Relaxed structures from a DFT study of S at the coincidence interface of Ir(111) with Al-terminated α-Al2O3(0001)

They can include metastable forms and reference structures, such as a clean host or a free molecule. Learned potentials proposed many of the starting structures, and made any amorphous part.

A periodic cell (Al32Ir71O48S), relaxed in r2SCAN with the first 28 atoms held:
152
Lattice="8.1561 4.7089 0 -8.1561 4.7089 0 0 0 22.6307" pbc="T T T"
O 1.307 0.859 19.34
O 2.683 3.057 19.34
O -2.771 3.213 19.34
O 0.092 3.15 19.34
O 5.385 3.213 19.34
O -1.395 5.411 19.34
O 6.761 5.411 19.34
O -3.987 5.504 19.34
O 4.17 5.504 19.34
O 1.307 5.568 19.34
O 2.683 7.766 19.34
O 0.092 7.859 19.34
Al -1.358 2.355 19.855
Al -5.436 4.71 19.855
Al 2.72 4.71 19.855
Al -1.358 7.064 19.855
Ir 1.306 0.819 21.893
Ir 2.718 3.076 21.893
Ir -2.772 3.174 21.893
Ir 0.058 3.17 21.893
Ir 5.384 3.174 21.893
Ir -1.36 5.43 21.893
Ir 6.796 5.43 21.893
Ir -4.02 5.525 21.893
Ir 1.306 5.528 21.893
Ir 4.136 5.525 21.893
Ir 2.718 7.785 21.893
Ir 0.058 7.879 21.893
Ir -1.354 2.356 1.442
Ir -5.435 4.712 1.44
Ir 2.722 4.714 1.445
Ir -1.354 7.066 1.44
Ir 0 0.001 1.479
Ir -4.075 2.358 1.471
Ir 1.364 2.357 1.478
Ir 4.08 2.356 1.471
Ir -2.713 4.71 1.483
Ir 0.005 4.711 1.471
Ir 5.442 4.713 1.478
Ir 1.363 7.068 1.48
Ir -2.714 1.576 3.658
Ir 0.01 1.574 3.662
Ir 2.727 1.574 3.664
Ir -6.79 3.932 3.661
Ir -4.073 3.931 3.66
Ir -1.35 3.928 3.662
Ir 1.368 3.928 3.66
Ir 4.082 3.925 3.659
Ir 6.797 3.924 3.666
Ir -2.716 6.284 3.659
Ir 0.007 6.281 3.659
Ir 2.727 6.284 3.663
Ir -1.345 0.801 5.906
Ir 1.371 0.792 5.896
Ir -5.424 3.14 5.895
Ir 0.008 3.15 5.896
Ir 2.73 3.148 5.91
Ir -2.711 3.15 5.906
Ir 5.461 3.153 5.877
Ir -4.065 5.5 5.909
Ir -1.346 5.504 5.904
Ir 1.372 5.496 5.906
Ir 4.094 5.5 5.904
Ir 0.021 7.854 5.906
Ir 0.003 0.002 8.095
Ir -4.064 2.373 8.125
Ir -1.348 2.369 8.079
Ir 1.399 2.36 8.116
Ir 4.134 2.387 8.104
Ir -5.414 4.739 8.115
Ir -2.705 4.736 8.108
Ir 0.023 4.714 8.124
Ir 2.748 4.709 8.113
Ir 5.46 4.716 8.088
Ir -1.343 7.079 8.092
Ir 1.377 7.067 8.077
S 2.22 1.285 10.149
Ir -2.682 1.56 10.315
Ir -0.046 1.639 10.319
Ir -4.016 3.945 10.312
Ir -1.399 3.887 10.287
Ir 6.728 3.888 10.298
Ir 1.408 3.962 10.315
Ir 4.095 4.02 10.299
Ir -2.631 6.244 10.299
Ir 0.012 6.317 10.316
Ir 2.664 6.267 10.291
Ir 1.393 8.56 10.319
Al 4.023 2.332 12.259
Al -0.021 4.705 12.352
Al 8.134 4.7 12.354
Al 4.06 7.058 12.354
O 0.029 1.651 12.84
O 1.411 3.845 12.814
O 6.685 3.909 12.844
O -4.058 4.019 12.816
O 4.096 3.996 12.804
O -2.69 6.208 12.804
O 5.481 6.202 12.847
O 0.022 6.364 12.841
O 1.406 8.563 12.842
O 2.627 1.573 12.905
O -1.465 3.912 12.861
O 2.612 6.267 12.855
Al 2.71 4.699 13.74
Al -1.386 7.057 13.739
Al -1.367 2.35 13.756
Al -5.446 4.72 13.755
Al 1.366 2.345 14.016
Al -2.734 4.709 14.006
Al 5.422 4.7 14.004
Al 1.348 7.062 14.017
O -1.373 0.888 14.992
O -2.633 3.087 14.992
O -0.094 3.076 14.992
O -5.448 3.244 14.99
O 2.704 3.257 15.002
O -6.711 5.437 15.008
O -4.168 5.42 15.007
O 1.443 5.439 14.988
O 3.98 5.428 14.985
O -1.379 5.602 14.985
O -2.636 7.793 14.985
O -0.104 7.787 14.991
Al 4.069 2.349 15.845
Al -0.009 4.707 15.848
Al 4.071 7.058 15.849
Al 8.147 4.705 15.854
Al -1.364 2.352 16.336
Al -5.442 4.705 16.338
Al 2.713 4.703 16.332
Al -1.365 7.062 16.331
O 0.001 1.46 17.191
O 2.807 1.629 17.188
O -4.076 3.811 17.191
O 4.082 3.815 17.188
O -1.272 3.983 17.185
O 1.257 3.972 17.189
O 6.884 3.982 17.187
O 0.002 6.168 17.185
O -2.818 6.327 17.188
O 2.806 6.335 17.184
O 5.336 6.324 17.187
O 1.258 8.677 17.191
Al 1.359 2.354 18.173
Al -2.721 4.709 18.172
Al 5.436 4.708 18.172
Al 1.358 7.062 18.172
Al 0 0 18.436
Al -4.078 2.354 18.435
Al 4.078 2.355 18.434
Al 0 4.709 18.435

A periodic cell (Al32Ir71O48S), relaxed in r2SCAN with the first 28 atoms held:
152
Lattice="8.1561 4.7089 0 -8.1561 4.7089 0 0 0 22.6307" pbc="T T T"
O 1.307 0.859 19.34
O 2.683 3.057 19.34
O -2.771 3.213 19.34
O 0.092 3.15 19.34
O 5.385 3.213 19.34
O -1.395 5.411 19.34
O 6.761 5.411 19.34
O -3.987 5.504 19.34
O 4.17 5.504 19.34
O 1.307 5.568 19.34
O 2.683 7.766 19.34
O 0.092 7.859 19.34
Al -1.358 2.355 19.855
Al -5.436 4.71 19.855
Al 2.72 4.71 19.855
Al -1.358 7.064 19.855
Ir 1.306 0.819 21.893
Ir 2.718 3.076 21.893
Ir -2.772 3.174 21.893
Ir 0.058 3.17 21.893
Ir 5.384 3.174 21.893
Ir -1.36 5.43 21.893
Ir 6.796 5.43 21.893
Ir -4.02 5.525 21.893
Ir 1.306 5.528 21.893
Ir 4.136 5.525 21.893
Ir 2.718 7.785 21.893
Ir 0.058 7.879 21.893
Ir -1.358 2.355 1.442
Ir -5.439 4.709 1.441
Ir 2.72 4.707 1.441
Ir -1.359 7.063 1.437
Ir -4.077 2.354 1.472
Ir 1.361 2.355 1.479
Ir 4.079 2.355 1.476
Ir -8.154 4.709 1.476
Ir -2.725 4.713 1.468
Ir 0.001 4.708 1.476
Ir 5.445 4.714 1.468
Ir 1.359 7.056 1.468
Ir -1.37 3.932 3.642
Ir 4.091 3.933 3.643
Ir 1.362 8.619 3.641
Ir -2.715 1.572 3.66
Ir -0.002 1.569 3.654
Ir -4.08 3.926 3.66
Ir 1.361 3.928 3.653
Ir -5.433 6.276 3.653
Ir -2.72 6.281 3.658
Ir 0.001 6.276 3.659
Ir 2.721 6.276 3.659
Ir -1.354 8.635 3.658
Ir -5.429 3.136 5.898
Ir -2.724 3.137 5.898
Ir -0.051 3.17 5.905
Ir 2.775 3.171 5.903
Ir -6.795 5.433 5.904
Ir -4.07 5.493 5.917
Ir -1.356 5.503 5.9
Ir 1.359 5.501 5.918
Ir 4.081 5.501 5.897
Ir 6.794 5.489 5.917
Ir -2.709 7.846 5.899
Ir -0.007 7.844 5.899
S 1.363 2.354 7.492
Ir -1.386 2.346 8.119
Ir -4.075 2.356 8.134
Ir -5.413 4.688 8.119
Ir -2.709 4.707 8.095
Ir 2.728 4.739 8.119
Ir 5.431 4.706 8.097
Ir -1.357 7.065 8.099
Ir 1.363 7.074 8.096
Ir -0.005 4.734 8.161
Ir -4.053 7.059 8.158
Ir -0.014 9.403 8.158
Ir 0.028 1.599 10.245
Ir 2.679 1.581 10.244
Ir 1.373 3.885 10.246
Ir -2.665 1.541 10.316
Ir -6.749 3.936 10.311
Ir -1.373 3.878 10.309
Ir 6.738 3.894 10.317
Ir -4.076 3.986 10.315
Ir 4.047 3.961 10.312
Ir -2.66 6.243 10.317
Ir 2.667 6.248 10.312
Ir 0.004 6.348 10.319
Al 0.009 0.058 12.336
Al 4.026 2.333 12.336
Al -4.078 2.355 12.343
Al 0.046 4.674 12.336
O -1.44 3.917 12.836
O 6.715 3.92 12.801
O -4.046 4.018 12.827
O 4.113 3.999 12.835
O -2.672 6.21 12.802
O 5.503 6.206 12.827
O 2.624 6.26 12.828
O 0.038 6.354 12.801
O 1.408 8.567 12.835
O 2.614 1.57 12.933
O 0.053 1.663 12.933
O 1.414 3.834 12.932
Al -1.358 7.064 13.715
Al -1.356 2.362 13.764
Al -5.443 4.709 13.764
Al 2.724 4.705 13.764
Al -2.717 4.713 14
Al 5.441 4.707 14
Al 1.357 7.063 14
Al 1.36 2.356 14.071
O -1.378 0.888 15.002
O -2.627 3.094 14.984
O -0.103 3.083 15.037
O -5.441 3.242 14.984
O 2.722 3.259 15.037
O -6.694 5.433 15.037
O -4.156 5.426 15.003
O 3.993 5.439 14.984
O 1.459 5.46 15.003
O -1.361 5.607 14.973
O -2.619 7.795 14.973
O -0.095 7.79 14.973
Al -4.077 2.355 15.847
Al 0.001 4.719 15.853
Al 8.149 4.705 15.852
Al -4.068 7.06 15.852
Al -1.356 2.359 16.343
Al -5.441 4.71 16.343
Al 2.722 4.706 16.343
Al -1.358 7.064 16.32
O 0.004 1.459 17.198
O 2.815 1.629 17.198
O -4.073 3.815 17.189
O 4.094 3.819 17.194
O -1.274 3.991 17.194
O 1.262 3.978 17.198
O 6.889 3.981 17.184
O 0.004 6.172 17.184
O -2.812 6.33 17.184
O 2.813 6.338 17.189
O 5.341 6.331 17.189
O 1.261 8.674 17.194
Al 1.36 2.355 18.174
Al -2.719 4.711 18.172
Al 5.44 4.71 18.172
Al 1.36 7.063 18.172
Al -4.077 2.355 18.435
Al 4.08 2.357 18.436
Al -8.154 4.708 18.436
Al 0 4.71 18.436

A periodic cell (Al32Ir71O48S), relaxed in r2SCAN with the first 28 atoms held:
152
Lattice="8.1561 4.7089 0 -8.1561 4.7089 0 0 0 22.6307" pbc="T T T"
O 1.307 0.859 19.34
O 2.683 3.057 19.34
O -2.771 3.213 19.34
O 0.092 3.15 19.34
O 5.385 3.213 19.34
O -1.395 5.411 19.34
O 6.761 5.411 19.34
O -3.987 5.504 19.34
O 4.17 5.504 19.34
O 1.307 5.568 19.34
O 2.683 7.766 19.34
O 0.092 7.859 19.34
Al -1.358 2.355 19.855
Al -5.436 4.71 19.855
Al 2.72 4.71 19.855
Al -1.358 7.064 19.855
Ir 1.306 0.819 21.893
Ir 2.718 3.076 21.893
Ir -2.772 3.174 21.893
Ir 0.058 3.17 21.893
Ir 5.384 3.174 21.893
Ir -1.36 5.43 21.893
Ir 6.796 5.43 21.893
Ir -4.02 5.525 21.893
Ir 1.306 5.528 21.893
Ir 4.136 5.525 21.893
Ir 2.718 7.785 21.893
Ir 0.058 7.879 21.893
Ir -1.363 2.344 1.442
Ir 2.714 4.7 1.45
Ir 1.357 2.344 1.467
Ir -5.438 4.699 1.451
Ir -2.721 4.699 1.466
Ir -0.004 4.699 1.462
Ir 5.435 4.705 1.467
Ir -4.08 7.056 1.469
Ir -1.363 7.06 1.45
Ir 1.357 7.058 1.471
Ir 4.074 7.052 1.465
Ir -0.003 9.413 1.465
Ir -4.086 3.915 3.647
Ir -1.363 3.909 3.649
Ir 1.359 3.916 3.644
Ir -0.003 6.262 3.649
Ir -0.005 1.561 3.656
Ir 4.08 3.915 3.652
Ir -5.437 6.271 3.658
Ir -2.723 6.261 3.651
Ir 2.712 6.271 3.66
Ir 5.434 6.269 3.656
Ir -1.363 8.621 3.651
Ir 1.349 8.624 3.652
Ir 1.334 0.778 5.898
Ir -2.729 3.116 5.864
Ir 0.007 3.115 5.861
Ir 2.722 3.132 5.889
Ir -4.076 5.483 5.9
Ir -1.363 5.458 5.884
Ir 1.356 5.485 5.893
Ir 4.099 5.492 5.901
Ir 6.793 5.484 5.898
Ir -2.722 7.832 5.89
Ir -0.001 7.836 5.89
Ir 2.714 7.842 5.896
Ir 1.391 2.338 8.053
Ir -5.428 4.721 8.086
Ir -2.726 4.663 8.063
Ir 0.011 4.676 8.081
Ir 2.707 4.718 8.081
Ir 5.44 4.685 8.053
Ir -1.362 7.042 8.068
Ir 4.04 7.044 8.104
Ir -4.082 7.054 8.117
Ir 1.355 7.054 8.075
Ir -0.013 9.389 8.089
S -1.325 2.822 8.592
Ir -0.005 1.58 10.215
Ir 5.431 6.238 10.239
Ir 2.652 1.537 10.297
Ir 1.394 3.879 10.294
Ir 6.733 3.913 10.26
Ir -4.115 3.964 10.305
Ir 4.067 3.966 10.276
Ir 2.639 6.243 10.299
Ir -2.694 6.269 10.302
Ir -0.027 6.344 10.296
Ir 1.378 8.6 10.286
Ir -1.472 3.914 10.499
Al -0.01 0.026 12.343
Al 4.085 2.367 12.344
Al 4.101 7.047 12.337
Al 0.048 4.73 12.374
O 2.633 1.56 12.836
O -1.437 3.936 12.834
O -4.037 4.001 12.843
O 2.631 6.269 12.834
O 1.408 8.571 12.842
O 0.043 1.655 12.903
O 1.438 3.844 12.854
O 6.711 3.924 12.865
O 4.125 4.016 12.858
O -2.666 6.213 12.867
O 5.499 6.213 12.899
O 0.043 6.38 12.859
Al -5.435 4.71 13.744
Al -1.352 2.364 13.771
Al 2.733 4.715 13.76
Al -1.356 7.076 13.761
Al 1.364 2.353 14.026
Al -2.721 4.722 14.024
Al 5.448 4.719 14.03
Al 1.364 7.076 14.015
O -1.364 0.904 15.029
O -2.614 3.109 15.005
O -0.087 3.096 15.005
O -5.438 3.251 14.993
O 2.717 3.25 15.004
O -6.688 5.446 15.007
O -4.168 5.439 14.997
O 3.987 5.439 15.009
O 1.461 5.451 14.995
O -1.361 5.608 15
O -2.616 7.806 15.011
O -0.085 7.795 15.007
Al 0.006 0.006 15.857
Al -4.072 2.362 15.853
Al 4.082 2.358 15.856
Al 0.005 4.719 15.858
Al -1.354 2.359 16.346
Al -5.436 4.713 16.335
Al 2.723 4.714 16.341
Al -1.357 7.07 16.341
O 0.013 1.466 17.197
O -2.815 1.625 17.195
O 2.814 1.633 17.193
O -4.071 3.819 17.19
O 4.087 3.818 17.195
O -1.265 3.988 17.196
O 1.266 3.978 17.193
O 6.891 3.987 17.198
O 0.009 6.173 17.192
O -2.813 6.329 17.193
O 2.811 6.343 17.192
O 1.266 8.685 17.193
Al 1.363 2.357 18.174
Al -2.717 4.711 18.174
Al 5.439 4.711 18.174
Al 1.362 7.066 18.173
Al 0.002 0.002 18.438
Al -4.077 2.356 18.436
Al 4.08 2.356 18.437
Al 0.001 4.71 18.438

A periodic cell (Al32Ir71O48S), relaxed in r2SCAN with the first 28 atoms held:
152
Lattice="8.1561 4.7089 0 -8.1561 4.7089 0 0 0 22.6307" pbc="T T T"
O 1.307 0.859 19.34
O 2.683 3.057 19.34
O -2.771 3.213 19.34
O 0.092 3.15 19.34
O 5.385 3.213 19.34
O -1.395 5.411 19.34
O 6.761 5.411 19.34
O -3.987 5.504 19.34
O 4.17 5.504 19.34
O 1.307 5.568 19.34
O 2.683 7.766 19.34
O 0.092 7.859 19.34
Al -1.358 2.355 19.855
Al -5.436 4.71 19.855
Al 2.72 4.71 19.855
Al -1.358 7.064 19.855
Ir 1.306 0.819 21.893
Ir 2.718 3.076 21.893
Ir -2.772 3.174 21.893
Ir 0.058 3.17 21.893
Ir 5.384 3.174 21.893
Ir -1.36 5.43 21.893
Ir 6.796 5.43 21.893
Ir -4.02 5.525 21.893
Ir 1.306 5.528 21.893
Ir 4.136 5.525 21.893
Ir 2.718 7.785 21.893
Ir 0.058 7.879 21.893
Ir -1.36 2.353 1.445
Ir -5.438 4.71 1.445
Ir 2.719 4.709 1.441
Ir -1.358 7.064 1.446
Ir 0.001 0 1.474
Ir -4.085 2.358 1.466
Ir 1.36 2.355 1.482
Ir 4.086 2.359 1.466
Ir -2.719 4.71 1.48
Ir 0 4.701 1.466
Ir 5.438 4.71 1.483
Ir 1.359 7.064 1.482
Ir -2.729 1.578 3.646
Ir -5.424 6.284 3.647
Ir 0 6.266 3.647
Ir 0 1.575 3.657
Ir -6.792 3.923 3.656
Ir -4.08 3.928 3.663
Ir -1.359 3.92 3.663
Ir 1.362 3.921 3.663
Ir 4.081 3.928 3.664
Ir -2.713 6.28 3.663
Ir 2.716 6.279 3.664
Ir -1.361 8.63 3.656
Ir -1.403 0.812 5.908
Ir 1.407 0.812 5.909
Ir -5.433 3.138 5.926
Ir -2.715 3.147 5.905
Ir 0.001 3.143 5.926
Ir 2.719 3.146 5.905
Ir 5.437 3.139 5.926
Ir -4.072 5.491 5.905
Ir -1.364 5.492 5.904
Ir 1.368 5.494 5.906
Ir 4.074 5.49 5.905
Ir 0.001 7.797 5.909
S 0 0.001 7.533
Ir -4.067 2.352 8.125
Ir -1.36 2.377 8.137
Ir 1.365 2.376 8.132
Ir 4.072 2.351 8.126
Ir -5.415 4.702 8.136
Ir -2.716 4.71 8.098
Ir 0.003 4.72 8.125
Ir 2.721 4.71 8.103
Ir 5.422 4.7 8.132
Ir -1.375 7.053 8.136
Ir 1.379 7.052 8.132
Ir -2.608 1.508 10.326
Ir 2.612 1.509 10.325
Ir 0.004 1.694 10.316
Ir -6.687 3.864 10.316
Ir -1.438 3.882 10.322
Ir 1.44 3.88 10.321
Ir 6.691 3.863 10.317
Ir -4.073 4.016 10.321
Ir 4.082 4.016 10.322
Ir -2.639 6.233 10.322
Ir 2.641 6.234 10.321
Ir 0.005 6.404 10.325
Al 0.001 0.001 12.309
Al -4.077 2.355 12.327
Al 4.079 2.355 12.327
Al 0.002 4.71 12.326
O 2.628 1.558 12.837
O -1.449 3.913 12.838
O 1.416 3.851 12.837
O -4.041 4.01 12.838
O 4.115 4.01 12.837
O -2.662 6.206 12.838
O 5.495 6.206 12.836
O 2.629 6.268 12.838
O 0.036 6.365 12.837
O 0.041 1.642 12.862
O 6.716 3.923 12.862
O 1.403 8.564 12.862
Al 2.72 4.71 13.749
Al -1.355 2.353 13.751
Al -5.439 4.708 13.751
Al -1.358 7.067 13.751
Al 1.358 2.352 14.014
Al -2.717 4.71 14.012
Al 5.443 4.709 14.014
Al 1.359 7.068 14.014
O -1.368 0.897 15.002
O -2.621 3.091 14.99
O -0.09 3.083 14.994
O -5.44 3.248 14.994
O 2.714 3.248 14.991
O -6.694 5.447 15.002
O -4.167 5.436 14.99
O 1.457 5.446 14.991
O 3.989 5.435 14.991
O -1.364 5.602 14.99
O -2.623 7.798 14.994
O -0.091 7.785 15.002
Al 0.001 0.001 15.85
Al -4.076 2.355 15.85
Al 4.079 2.354 15.85
Al 0.001 4.71 15.85
Al -1.358 2.354 16.337
Al -5.437 4.71 16.337
Al 2.72 4.71 16.336
Al -1.358 7.065 16.337
O 0.008 1.462 17.189
O 2.812 1.631 17.188
O -4.07 3.816 17.187
O 4.086 3.816 17.187
O -1.268 3.985 17.187
O 1.263 3.974 17.187
O 6.888 3.985 17.189
O 0.008 6.169 17.188
O -2.815 6.328 17.187
O 2.811 6.339 17.187
O 5.34 6.329 17.188
O 1.263 8.682 17.189
Al 1.361 2.355 18.174
Al -2.717 4.71 18.174
Al 5.439 4.71 18.174
Al 1.36 7.064 18.174
Al 0.001 0.001 18.436
Al -4.077 2.355 18.436
Al 4.079 2.355 18.436
Al 0.001 4.71 18.436

A periodic cell (Al32Ir72O48S), relaxed in r2SCAN with the first 28 atoms held:
153
Lattice="8.1561 4.7089 0 -8.1561 4.7089 0 0 0 22.6307" pbc="T T T"
O 1.307 0.859 19.34
O 2.683 3.057 19.34
O -2.771 3.213 19.34
O 0.092 3.15 19.34
O 5.385 3.213 19.34
O -1.395 5.411 19.34
O 6.761 5.411 19.34
O -3.987 5.504 19.34
O 4.17 5.504 19.34
O 1.307 5.568 19.34
O 2.683 7.766 19.34
O 0.092 7.859 19.34
Al -1.358 2.355 19.855
Al -5.436 4.71 19.855
Al 2.72 4.71 19.855
Al -1.358 7.064 19.855
Ir 1.306 0.819 21.893
Ir 2.718 3.076 21.893
Ir -2.772 3.174 21.893
Ir 0.058 3.17 21.893
Ir 5.384 3.174 21.893
Ir -1.36 5.43 21.893
Ir 6.796 5.43 21.893
Ir -4.02 5.525 21.893
Ir 1.306 5.528 21.893
Ir 4.136 5.525 21.893
Ir 2.718 7.785 21.893
Ir 0.058 7.879 21.893
Ir 0.001 0.001 1.446
Ir -4.077 2.354 1.445
Ir -1.359 2.354 1.415
Ir 4.078 2.354 1.446
Ir -5.436 4.709 1.415
Ir 0.003 4.708 1.446
Ir 2.719 4.71 1.415
Ir -1.359 7.063 1.413
Ir 1.36 2.355 1.455
Ir -2.72 4.711 1.451
Ir 5.441 4.711 1.451
Ir 1.36 7.061 1.451
Ir -2.718 1.573 3.612
Ir 0.001 1.571 3.616
Ir -6.797 3.926 3.608
Ir -4.08 3.923 3.613
Ir -1.355 3.925 3.609
Ir 1.361 3.925 3.616
Ir 4.079 3.924 3.608
Ir -5.435 6.279 3.616
Ir -2.719 6.283 3.61
Ir -0.002 6.276 3.611
Ir 2.723 6.278 3.613
Ir -1.353 8.632 3.611
Ir -1.357 0.784 5.838
Ir -2.732 3.144 5.824
Ir -0.01 3.15 5.821
Ir 2.736 3.147 5.82
Ir -6.796 5.48 5.821
Ir -4.074 5.495 5.838
Ir -1.366 5.503 5.823
Ir 1.36 5.496 5.838
Ir 4.092 5.507 5.823
Ir -0.001 7.838 5.824
Ir 2.726 7.834 5.823
Ir -2.705 7.854 5.824
Ir -1.368 2.377 7.979
Ir 1.363 2.357 7.953
Ir 4.105 2.381 8.004
Ir -5.447 4.689 7.979
Ir -2.715 4.711 8.011
Ir -0.032 4.72 8.003
Ir 2.746 4.709 7.98
Ir 5.441 4.71 8.011
Ir -1.358 7.065 8.031
Ir 1.362 7.065 8.011
Ir 0.013 9.385 8.004
Ir -4.076 2.356 8.064
Ir -0.132 1.477 10.092
Ir 1.347 4.091 10.093
Ir -5.287 6.208 10.094
Ir -2.724 1.575 10.232
Ir -4.074 3.915 10.233
Ir -1.396 3.913 10.218
Ir 4.088 3.964 10.218
Ir -2.659 6.264 10.248
Ir -0.014 6.337 10.245
Ir 2.728 6.285 10.234
Ir -1.399 8.593 10.246
Ir 1.392 8.606 10.218
S 1.362 2.357 11.386
Al -0.017 0.032 12.385
Al -4.076 2.355 12.387
Al 0.037 4.71 12.385
Al -4.094 7.034 12.386
O 6.691 3.914 12.845
O -2.653 6.192 12.844
O 0.045 6.378 12.845
O -1.419 3.893 12.87
O -4.048 4.014 12.885
O 4.082 3.994 12.871
O 5.501 6.21 12.886
O 2.629 6.26 12.885
O 1.419 8.597 12.87
O 0.067 1.556 13.184
O 2.7 1.635 13.185
O 1.315 3.876 13.185
Al -1.358 7.064 13.749
Al -1.366 2.357 13.835
Al -5.433 4.702 13.835
Al 2.725 4.717 13.835
Al -2.712 4.705 14.034
Al 5.432 4.708 14.035
Al 1.362 7.071 14.034
Al 1.361 2.356 14.286
O -2.627 3.099 15.03
O -5.445 3.239 15.03
O 3.999 5.438 15.03
O -1.353 5.606 15.005
O -2.623 7.789 15.006
O -0.098 7.797 15.006
O -1.414 0.881 15.084
O -0.125 3.077 15.147
O 2.729 3.282 15.147
O -6.677 5.417 15.147
O -4.131 5.399 15.084
O 1.471 5.496 15.084
Al -4.077 2.355 15.87
Al 0.005 4.734 15.885
Al 8.135 4.7 15.885
Al -4.057 7.049 15.885
Al -1.358 7.064 16.339
Al -1.364 2.36 16.393
Al -5.438 4.702 16.393
Al 2.728 4.713 16.393
O 0 1.456 17.237
O 2.82 1.627 17.237
O -4.072 3.809 17.223
O 4.104 3.823 17.231
O -1.282 3.997 17.231
O 1.262 3.983 17.237
O -0.002 6.175 17.211
O -2.806 6.334 17.211
O 2.817 6.341 17.223
O 5.336 6.333 17.223
O -1.266 8.683 17.211
O 1.26 8.664 17.231
Al 1.361 2.355 18.183
Al -2.72 4.713 18.177
Al 5.442 4.71 18.177
Al 1.359 7.061 18.177
Al -4.077 2.355 18.445
Al 4.081 2.359 18.446
Al -8.152 4.706 18.446
Al -0.003 4.71 18.446

A periodic cell (Al32Ir72O48S), relaxed in r2SCAN with the first 28 atoms held:
153
Lattice="8.1561 4.7089 0 -8.1561 4.7089 0 0 0 22.6307" pbc="T T T"
O 1.307 0.859 19.34
O 2.683 3.057 19.34
O -2.771 3.213 19.34
O 0.092 3.15 19.34
O 5.385 3.213 19.34
O -1.395 5.411 19.34
O 6.761 5.411 19.34
O -3.987 5.504 19.34
O 4.17 5.504 19.34
O 1.307 5.568 19.34
O 2.683 7.766 19.34
O 0.092 7.859 19.34
Al -1.358 2.355 19.855
Al -5.436 4.71 19.855
Al 2.72 4.71 19.855
Al -1.358 7.064 19.855
Ir 1.306 0.819 21.893
Ir 2.718 3.076 21.893
Ir -2.772 3.174 21.893
Ir 0.058 3.17 21.893
Ir 5.384 3.174 21.893
Ir -1.36 5.43 21.893
Ir 6.796 5.43 21.893
Ir -4.02 5.525 21.893
Ir 1.306 5.528 21.893
Ir 4.136 5.525 21.893
Ir 2.718 7.785 21.893
Ir 0.058 7.879 21.893
Ir 0 0.001 1.446
Ir -4.077 2.353 1.447
Ir -1.36 2.354 1.419
Ir 4.078 2.354 1.446
Ir -5.439 4.71 1.415
Ir -0.001 4.708 1.446
Ir 2.72 4.709 1.415
Ir -1.36 7.061 1.415
Ir 1.36 2.354 1.453
Ir -2.718 4.71 1.453
Ir 5.436 4.709 1.454
Ir 1.359 7.063 1.451
Ir -2.719 1.569 3.618
Ir 0 1.57 3.618
Ir 2.72 1.57 3.615
Ir -4.079 3.922 3.612
Ir -1.358 3.923 3.618
Ir 1.359 3.926 3.611
Ir 4.079 3.922 3.614
Ir -2.72 6.278 3.614
Ir 0.002 6.275 3.612
Ir 2.721 6.282 3.612
Ir -1.356 8.632 3.611
Ir 1.356 8.632 3.612
Ir -2.731 3.145 5.824
Ir 0.013 3.148 5.823
Ir 2.736 3.144 5.826
Ir -6.795 5.491 5.841
Ir -4.089 5.505 5.826
Ir -1.357 5.495 5.841
Ir 1.37 5.502 5.827
Ir 4.076 5.494 5.841
Ir 6.799 5.479 5.823
Ir -2.723 7.832 5.827
Ir 0.004 7.835 5.827
Ir 2.707 7.851 5.827
Ir -4.104 2.382 8.004
Ir -1.358 2.354 7.961
Ir 1.373 2.378 7.981
Ir -5.436 4.707 8.02
Ir -2.744 4.709 7.98
Ir 0.037 4.718 8.005
Ir 2.718 4.71 8.019
Ir 5.452 4.686 7.98
Ir -1.356 7.064 8.02
Ir 1.36 7.062 8.04
Ir -0.009 9.381 8.004
Ir 4.078 2.354 8.065
Ir 0.154 1.46 10.091
Ir -1.343 4.11 10.092
Ir 5.269 6.2 10.089
Ir 2.731 1.579 10.239
Ir 1.394 3.903 10.226
Ir 4.081 3.909 10.237
Ir 6.762 3.903 10.227
Ir -4.078 3.965 10.227
Ir -2.733 6.285 10.237
Ir 0.021 6.343 10.262
Ir 2.654 6.264 10.259
Ir 1.405 8.581 10.258
S -1.358 2.353 11.339
Al 0.025 0.043 12.389
Al 4.079 2.355 12.392
Al -0.048 4.707 12.389
Al 4.104 7.021 12.388
O 2.617 6.249 12.829
O 0.027 6.381 12.827
O 1.436 8.559 12.828
O 2.628 1.559 12.887
O 1.378 3.83 12.856
O -4.006 3.986 12.854
O 4.116 4.009 12.888
O 6.707 3.955 12.855
O -2.664 6.204 12.888
O 0.042 1.565 13.177
O -1.376 3.961 13.176
O 5.414 6.245 13.177
Al -5.414 4.696 13.756
Al 2.697 4.695 13.757
Al -1.359 7.089 13.756
Al -1.359 2.354 13.989
Al 1.36 7.063 14.007
Al 1.364 2.342 14.114
Al -2.709 4.719 14.113
Al 5.425 4.712 14.114
O -5.43 3.23 14.993
O 2.709 3.244 15.028
O -4.163 5.433 15.027
O 1.436 5.443 14.993
O -2.622 7.805 15.028
O -0.081 7.808 14.993
O -6.654 5.418 15.069
O 3.942 5.41 15.07
O -1.363 5.654 15.069
O -1.398 0.878 15.163
O -2.618 3.127 15.163
O -0.06 3.059 15.163
Al 4.079 2.355 15.875
Al -8.14 4.705 15.88
Al -0.003 4.724 15.881
Al 4.068 7.053 15.881
Al -5.436 4.706 16.353
Al 2.717 4.71 16.353
Al -1.356 7.066 16.353
Al -1.358 2.355 16.455
O 2.814 1.631 17.21
O -4.089 3.819 17.225
O 4.085 3.812 17.211
O 1.275 3.988 17.225
O 0.014 6.177 17.209
O -2.818 6.33 17.211
O 2.802 6.341 17.21
O -1.261 8.676 17.225
O 1.266 8.673 17.209
O 0.019 1.453 17.251
O -1.266 3.998 17.251
O 5.328 6.322 17.251
Al 1.367 2.358 18.179
Al -2.723 4.713 18.179
Al 5.438 4.703 18.179
Al 1.36 7.064 18.173
Al 4.079 2.355 18.439
Al -8.153 4.706 18.447
Al 0.003 4.713 18.447
Al 4.075 7.064 18.447
